Relaxed structures: Fm-3m LaN(100) on Pm-3m SrTiO3(110)

3 cells of LaN(100) on 2 of SrTiO3(110), with [011] along [001]; the film is strained by +4.3% and −1.7% in the plane and −0.6% along its normal. The learned potential PET-MAD placed the film on the substrate, for up to three pairs of terminations. DFT then relaxed up to 6 Å on each side of the interface, with the rest of the substrate held and the rest of the film rigid, and the same atoms of each slab alone.

The interface (27 La, 27 N, 42 O, 14 Sr and 14 Ti atoms), relaxed in r2SCAN+rVV10:
124
Lattice="3.902 0 0 0 11.0365 0 0 0 56" pbc="T T F"
O 1.954 4.438 7.086
O 1.954 9.956 7.086
O 0.002 2.602 7.991
O 0.002 8.12 7.991
Ti 1.952 3.034 8.114
Ti 1.952 8.552 8.114
Sr 0.001 0.075 8.168
Sr 0.001 5.593 8.168
O 1.952 1.203 9.404
O 1.952 6.721 9.404
O 1.95 3.964 9.665
O 1.95 9.482 9.665
Ti 1.953 0.065 10.892
Sr 0.001 2.793 10.938
O 0 5.502 10.899
Ti 1.953 5.583 10.892
Sr 0.001 8.312 10.938
O 0 11.02 10.899
O 1.951 1.38 12.284
O 1.951 4.139 12.284
O 1.951 6.898 12.284
O 1.951 9.657 12.284
Sr 0 0 13.664
O 0 2.759 13.664
Ti 1.951 2.759 13.664
Sr 0 5.518 13.664
O 0 8.277 13.664
Ti 1.951 8.277 13.664
O 1.951 1.38 15.043
O 1.951 4.139 15.043
O 1.951 6.898 15.043
O 1.951 9.657 15.043
O 0 0 16.423
Ti 1.951 0 16.423
Sr 0 2.759 16.423
O 0 5.518 16.423
Ti 1.951 5.518 16.423
Sr 0 8.277 16.423
O 1.951 1.38 17.803
O 1.951 4.139 17.803
O 1.951 6.898 17.803
O 1.951 9.657 17.803
Sr 0 0 19.182
O 0 2.759 19.182
Ti 1.951 2.759 19.182
Sr 0 5.518 19.182
O 0 8.277 19.182
Ti 1.951 8.277 19.182
O 1.951 4.178 20.499
O 1.952 9.691 20.512
O 1.951 1.409 20.658
O 1.951 6.951 20.673
Sr 3.9 2.783 21.832
Ti 1.95 0.002 21.932
Sr 3.901 8.252 21.885
O 0 5.489 21.953
Ti 1.95 5.553 21.981
O 0.001 10.969 21.96
O 1.949 3.871 23.086
O 1.95 9.367 23.151
O 1.954 1.041 23.536
O 1.952 6.573 23.586
Ti 1.944 2.813 24.519
O 0.001 2.543 24.583
Ti 1.949 8.392 24.655
Sr 0.006 10.997 24.699
O 3.901 8.028 24.798
Sr 0.005 5.411 24.867
O 1.953 4.101 25.781
O 1.954 9.792 25.791
La 2.268 3.39 28.142
La 2.147 10.646 28.212
N 3.825 1.435 28.291
La 2.162 7.074 28.33
N 3.856 5.269 28.352
N 3.838 8.857 28.521
La 0.196 1.51 30.758
N 2.1 3.367 30.77
La 0.196 5.161 30.784
N 2.091 7.017 30.751
La 0.187 8.901 30.845
N 2.07 10.736 30.835
N 0.161 1.515 33.423
La 2.112 3.354 33.423
N 0.161 5.194 33.423
La 2.112 7.033 33.423
N 0.161 8.873 33.423
La 2.112 10.712 33.423
La 0.161 1.515 36.052
N 2.112 3.354 36.052
La 0.161 5.194 36.052
N 2.112 7.033 36.052
La 0.161 8.873 36.052
N 2.112 10.712 36.052
N 0.161 1.515 38.681
La 2.112 3.354 38.681
N 0.161 5.194 38.681
La 2.112 7.033 38.681
N 0.161 8.873 38.681
La 2.112 10.712 38.681
La 0.161 1.515 41.309
N 2.112 3.354 41.309
La 0.161 5.194 41.309
N 2.112 7.033 41.309
La 0.161 8.873 41.309
N 2.112 10.712 41.309
N 0.161 1.515 43.938
La 2.112 3.354 43.938
N 0.161 5.194 43.938
La 2.112 7.033 43.938
N 0.161 8.873 43.938
La 2.112 10.712 43.938
La 0.173 1.51 46.503
La 0.173 5.189 46.503
La 0.173 8.867 46.503
N 2.118 3.364 46.566
N 2.118 7.043 46.566
N 2.118 10.722 46.566
N 3.835 1.499 48.921
N 3.835 5.178 48.921
N 3.835 8.857 48.921
La 2.189 3.357 49.014
La 2.189 7.035 49.014
La 2.189 10.714 49.014

The strained slab of Fm-3m LaN(100) alone (27 La and 27 N atoms), relaxed in r2SCAN+rVV10:
54
Lattice="3.902 0 0 0 11.0365 0 0 0 34.56" pbc="T T F"
La 2.191 3.347 6.85
La 2.191 7.026 6.85
La 2.191 10.705 6.85
N 3.81 1.505 6.995
N 3.809 5.184 6.995
N 3.81 8.863 6.995
N 2.116 3.349 9.307
N 2.116 7.028 9.308
N 2.117 10.707 9.307
La 0.177 1.505 9.383
La 0.177 5.184 9.383
La 0.177 8.863 9.383
N 0.15 1.506 12.023
La 2.101 3.346 12.023
N 0.15 5.185 12.023
La 2.101 7.025 12.023
N 0.15 8.864 12.023
La 2.101 10.704 12.023
La 0.15 1.506 14.651
N 2.101 3.346 14.651
La 0.15 5.185 14.651
N 2.101 7.025 14.651
La 0.15 8.864 14.651
N 2.101 10.704 14.651
N 0.15 1.506 17.28
La 2.101 3.346 17.28
N 0.15 5.185 17.28
La 2.101 7.025 17.28
N 0.15 8.864 17.28
La 2.101 10.704 17.28
La 0.15 1.506 19.908
N 2.101 3.346 19.908
La 0.15 5.185 19.908
N 2.101 7.025 19.908
La 0.15 8.864 19.908
N 2.101 10.704 19.908
N 0.15 1.506 22.537
La 2.101 3.346 22.537
N 0.15 5.185 22.537
La 2.101 7.025 22.537
N 0.15 8.864 22.537
La 2.101 10.704 22.537
La 0.163 1.501 25.102
La 0.163 5.18 25.102
La 0.163 8.859 25.102
N 2.107 3.355 25.166
N 2.107 7.034 25.166
N 2.107 10.713 25.166
N 3.825 1.49 27.52
N 3.825 5.169 27.52
N 3.825 8.848 27.52
La 2.178 3.348 27.613
La 2.178 7.027 27.613
La 2.178 10.706 27.613
